Relaxed surfaces of GaN2Li3 (Ia-3)

Miller indices refer to the conventional cell with roughly a = 9.6 Å. A slab's termination, or an adsorbate's site, needn't be the most stable one. Unless it was free, the lattice is the bulk crystal's, which may come from another functional.

A (111) slab (32 Ga, 96 Li and 64 N atoms), relaxed in r2SCAN:
192
Lattice="13.5189 0 0 6.7594 11.7077 0 0 0 24.0408" pbc="T T F"
Li 10.085 0.007 6.871
Li 1.723 2.97 6.871
Li 8.47 8.731 6.871
Li 10.273 5.829 7.13
Li 13.374 5.877 7.126
Li 16.853 5.982 7.13
Li 15.261 8.644 7.126
Li 11.921 8.895 7.126
Li 13.43 11.604 7.13
Li 8.401 2.775 7.164
Li 4.963 3.045 7.164
Li 6.915 5.887 7.164
Ga 0 0 7.393
Ga 11.949 2.964 7.541
Ga 18.497 8.866 7.541
Ga 10.111 11.585 7.541
N 1.687 0.818 7.709
N 11.967 1.052 7.709
N 6.624 9.838 7.709
N 8.419 0.795 7.759
N 6.759 3.903 7.818
N 3.238 4.019 7.759
N 8.621 6.894 7.759
N 13.522 3.914 7.877
N 10.148 9.748 7.877
N 16.887 9.753 7.877
N 4.896 0.873 7.981
N 10.315 3.803 7.981
N 15.051 6.753 8.018
N 5.068 7.031 7.981
N 11.842 7.004 8.018
N 13.663 9.658 8.018
Li 6.677 1.876 8.284
Li 8.556 4.845 8.284
Li 5.045 4.987 8.284
Li 10.034 1.739 8.482
Li 3.248 2.149 8.482
Ga 15.198 4.841 8.531
Li 6.996 7.82 8.482
Ga 10.113 7.833 8.531
Ga 15.246 10.741 8.531
Li 13.97 2.092 8.689
Li 11.868 5.113 8.724
Li 16.676 7.721 8.724
Ga 13.519 7.805 8.699
Li 8.346 10.271 8.689
Li 12.013 10.581 8.724
Li 18.241 11.052 8.689
Ga 6.759 3.903 9.737
Li 8.308 1.151 9.773
Li 3.603 3.937 9.773
Li 8.368 6.619 9.773
Li 1.82 0.737 9.879
Li 11.971 1.208 9.879
Li 6.488 9.763 9.879
Ga 4.996 1.038 9.999
Ga 10.122 3.808 9.999
Li 13.353 3.823 10.032
Ga 5.16 6.862 9.999
Li 17.05 9.652 10.032
Li 10.154 9.94 10.032
Li 15.26 6.716 10.177
Li 11.705 6.842 10.177
Li 13.592 9.857 10.177
N 6.59 2.043 10.53
N 8.454 4.686 10.53
N 15.185 4.712 10.535
N 5.234 4.979 10.53
N 10.007 7.909 10.535
N 15.365 10.794 10.535
N 3.378 1.937 10.618
N 10.152 1.957 10.618
N 6.748 7.813 10.618
N 13.693 1.869 10.727
N 13.519 7.805 10.68
N 8.291 10.623 10.727
N 18.573 10.924 10.727
N 11.67 4.803 10.774
N 17.043 7.705 10.774
N 11.843 10.907 10.774
Li 13.45 5.758 11.177
Li 15.327 8.769 11.177
Li 11.78 8.889 11.177
Ga 10.121 0.125 11.274
Li 6.927 0.162 11.303
Ga 1.807 2.88 11.274
Li 3.437 5.628 11.303
Li 9.915 5.918 11.303
Ga 8.35 8.703 11.274
Ga 0 0 11.407
Li 8.29 2.773 11.39
Li 5.016 3.142 11.39
Li 6.972 5.793 11.39
Li 11.906 2.802 11.487
Li 18.658 8.91 11.487
Li 9.993 11.704 11.487
Li 15.132 5.003 12.554
Li 10.286 7.809 12.554
Ga 13.519 7.805 12.634
Li 15.139 10.603 12.554
Li 3.604 1.888 12.738
Li 6.546 2.012 12.651
Li 10.082 2.177 12.738
Li 8.503 4.663 12.651
Li 5.229 5.032 12.651
Li 6.592 7.643 12.738
Ga 11.711 4.925 12.767
Ga 16.916 7.68 12.767
Ga 11.929 10.81 12.767
Li 13.588 2.047 12.864
Li 8.498 10.624 12.864
Li 18.471 10.744 12.864
N 9.995 0.1 13.266
N 1.848 3.002 13.266
N 13.345 5.936 13.314
N 8.435 8.606 13.266
N 15.224 8.589 13.314
N 11.987 8.89 13.314
N 0 0 13.361
N 16.886 5.848 13.422
N 10.141 5.868 13.422
N 13.53 11.699 13.422
N 8.285 2.826 13.511
N 5.064 3.119 13.511
N 11.853 3.093 13.506
N 6.929 5.762 13.511
N 18.433 8.719 13.506
N 10.271 11.604 13.506
Li 1.814 0.963 13.864
Li 11.778 1.089 13.864
Li 6.687 9.655 13.864
Ga 8.359 0.943 14.042
Ga 3.397 3.997 14.042
Li 13.685 3.982 14.009
Ga 8.523 6.767 14.042
Li 10.125 9.573 14.009
Li 16.747 9.861 14.009
Li 15.067 6.598 14.162
Li 11.699 7.068 14.162
Li 13.791 9.75 14.162
Li 5.151 1.186 14.267
Ga 6.759 3.903 14.304
Li 9.916 3.868 14.267
Li 5.211 6.654 14.267
Ga 0 0 15.342
Li 10.362 0.084 15.317
Li 1.651 2.692 15.317
Li 8.265 8.931 15.317
Li 13.068 5.713 15.352
Li 15.556 8.461 15.352
Li 11.933 9.241 15.352
Ga 11.84 2.964 15.51
Ga 18.551 8.772 15.51
Ga 10.165 11.68 15.51
Li 10.271 5.656 15.558
Li 17.004 6.067 15.558
Li 13.282 11.693 15.558
Li 8.474 2.818 15.757
Li 4.963 2.96 15.757
Li 6.842 5.929 15.757
N 1.677 0.801 16.023
N 11.986 1.052 16.023
N 6.615 9.855 16.023
N 8.451 0.774 16.059
N 3.204 4.002 16.059
N 8.623 6.932 16.059
N 6.759 3.903 16.223
N 13.516 3.891 16.163
N 10.13 9.765 16.163
N 16.91 9.76 16.163
N 4.898 0.911 16.282
N 10.281 3.786 16.282
N 15.071 6.753 16.331
N 5.1 7.01 16.282
N 11.832 6.987 16.331
N 13.654 9.675 16.331
Ga 15.089 4.841 16.5
Ga 10.167 7.927 16.5
Ga 15.301 10.647 16.5
Ga 13.519 7.805 16.647
Li 10.185 1.823 16.911
Li 6.604 1.918 16.876
Li 13.664 1.928 16.915
Li 3.246 1.976 16.911
Li 8.556 4.76 16.876
Li 5.118 5.03 16.876
Li 6.848 7.909 16.911
Li 8.357 10.618 16.915
Li 18.536 10.869 16.915
Li 11.796 4.835 17.17
Li 16.952 7.798 17.17
Li 11.808 10.782 17.17
